Relaxed structures: P42/mnm ZnF2(100) on Fm-3m RbCl(100)

3 cells of ZnF2(100) on 2 of RbCl(100), with [010] along [011]; the film is strained by −1.1% and −1.4% in the plane and +1.8% along its normal. The learned potential PET-MAD placed the film on the substrate, for up to three pairs of terminations. DFT then relaxed up to 6 Å on each side of the interface, with the rest of the substrate held and the rest of the film rigid, and the same atoms of each slab alone.

The interface (12 Cl, 48 F, 12 Rb and 24 Zn atoms), relaxed in r2SCAN+rVV10:
96
Lattice="4.634 0 0 0 9.268 0 0 0 50.4" pbc="T T F"
Cl 4.629 0.005 6.532
Rb 2.314 2.321 6.535
Cl 4.629 4.639 6.532
Rb 2.314 6.955 6.535
Rb 0.008 0.008 9.793
Cl 2.32 2.325 9.783
Rb 0.008 4.642 9.793
Cl 2.32 6.959 9.783
Cl 0 0 13.078
Rb 2.317 2.317 13.078
Cl 0 4.634 13.078
Rb 2.317 6.951 13.078
Rb 0 0 16.354
Cl 2.317 2.317 16.354
Rb 0 4.634 16.354
Cl 2.317 6.951 16.354
Cl 4.611 0.028 19.605
Rb 2.293 6.919 19.561
Rb 2.293 2.299 19.678
Cl 4.611 4.56 19.665
Cl 2.289 6.932 22.676
Rb 4.562 9.113 22.875
Rb 4.56 4.749 23.025
Cl 2.344 2.199 23.678
F 0.574 6.667 25.326
F 0.422 0.403 25.388
F 0.38 3.739 25.438
Zn 1.376 2.074 25.903
Zn 1.312 8.213 26.291
Zn 1.316 5.165 26.35
F 2.451 0.5 26.898
F 2.447 3.611 26.924
F 2.464 6.697 27.001
F 0.112 2.056 27.629
F 0.053 5.187 27.841
F 0.058 8.197 27.804
Zn 3.698 0.552 28.483
Zn 3.698 3.557 28.5
Zn 3.62 6.698 28.652
F 2.697 2.053 29.406
F 2.649 5.112 29.413
F 2.657 8.279 29.414
F 0.367 0.522 30.032
F 0.365 3.59 30.04
F 0.355 6.694 30.092
Zn 1.337 2.057 30.925
Zn 1.337 5.146 30.925
Zn 1.337 8.236 30.925
F 2.244 0.516 31.876
F 2.244 3.606 31.876
F 2.244 6.695 31.876
F 4.564 2.062 32.36
F 4.564 5.151 32.36
F 4.564 8.241 32.36
Zn 3.656 0.513 33.309
Zn 3.656 3.602 33.309
Zn 3.656 6.691 33.309
F 2.749 2.052 34.259
F 2.749 5.141 34.259
F 2.749 8.23 34.259
F 0.434 0.507 34.739
F 0.434 3.596 34.739
F 0.434 6.686 34.739
Zn 1.337 2.057 35.692
Zn 1.337 5.146 35.692
Zn 1.337 8.236 35.692
F 2.244 0.516 36.643
F 2.244 3.606 36.643
F 2.244 6.695 36.643
F 4.564 2.062 37.128
F 4.564 5.151 37.128
F 4.564 8.241 37.128
Zn 3.656 0.513 38.076
Zn 3.656 3.602 38.076
Zn 3.656 6.691 38.076
F 2.714 2.056 38.987
F 2.714 5.145 38.987
F 2.714 8.234 38.987
F 0.395 0.511 39.551
F 0.395 3.6 39.551
F 0.395 6.69 39.551
Zn 1.346 2.057 40.459
Zn 1.346 5.146 40.459
Zn 1.346 8.235 40.459
F 2.337 0.512 41.333
F 2.337 3.601 41.333
F 2.337 6.69 41.333
F 0.073 2.057 41.999
F 0.073 5.146 41.999
F 0.073 8.235 41.999
Zn 3.623 0.51 42.864
Zn 3.623 3.599 42.864
Zn 3.623 6.689 42.864
F 3.02 2.055 43.845
F 3.02 5.144 43.845
F 3.02 8.233 43.845

The strained slab of P42/mnm ZnF2(100) alone (48 F and 24 Zn atoms), relaxed in r2SCAN+rVV10:
72
Lattice="4.634 0 0 0 9.268 0 0 0 32" pbc="T T F"
F 0.696 0.51 6.669
F 0.695 3.599 6.669
F 0.696 6.688 6.669
Zn 1.295 2.054 7.65
Zn 1.295 5.144 7.65
Zn 1.295 8.233 7.65
F 2.397 0.51 8.495
F 2.396 3.599 8.495
F 2.397 6.689 8.494
F 0.017 2.055 9.177
F 0.018 5.145 9.177
F 0.018 8.234 9.178
Zn 3.654 0.511 10.047
Zn 3.654 3.6 10.047
Zn 3.654 6.69 10.047
F 2.696 2.056 10.948
F 2.695 5.145 10.948
F 2.695 8.234 10.948
F 0.386 0.511 11.519
F 0.386 3.6 11.519
F 0.385 6.69 11.519
Zn 1.331 2.056 12.426
Zn 1.331 5.145 12.426
Zn 1.331 8.235 12.426
F 2.238 0.515 13.377
F 2.238 3.604 13.377
F 2.238 6.694 13.377
F 4.558 2.061 13.862
F 4.558 5.15 13.862
F 4.558 8.239 13.862
Zn 3.651 0.512 14.81
Zn 3.651 3.601 14.81
Zn 3.651 6.69 14.81
F 2.744 2.051 15.761
F 2.744 5.14 15.761
F 2.744 8.229 15.761
F 0.428 0.506 16.241
F 0.428 3.595 16.241
F 0.428 6.684 16.241
Zn 1.331 2.056 17.194
Zn 1.331 5.145 17.194
Zn 1.331 8.235 17.194
F 2.238 0.515 18.144
F 2.238 3.604 18.144
F 2.238 6.694 18.144
F 4.558 2.061 18.629
F 4.558 5.15 18.629
F 4.558 8.239 18.629
Zn 3.651 0.512 19.577
Zn 3.651 3.601 19.577
Zn 3.651 6.69 19.577
F 2.708 2.054 20.489
F 2.708 5.144 20.489
F 2.708 8.233 20.489
F 0.389 0.51 21.053
F 0.389 3.599 21.053
F 0.389 6.689 21.053
Zn 1.341 2.055 21.96
Zn 1.341 5.145 21.96
Zn 1.341 8.234 21.96
F 2.331 0.51 22.834
F 2.331 3.6 22.834
F 2.331 6.689 22.834
F 0.067 2.055 23.5
F 0.067 5.145 23.5
F 0.067 8.234 23.5
Zn 3.618 0.509 24.365
Zn 3.618 3.598 24.365
Zn 3.618 6.688 24.365
F 3.014 2.053 25.346
F 3.014 5.143 25.346
F 3.014 8.232 25.346
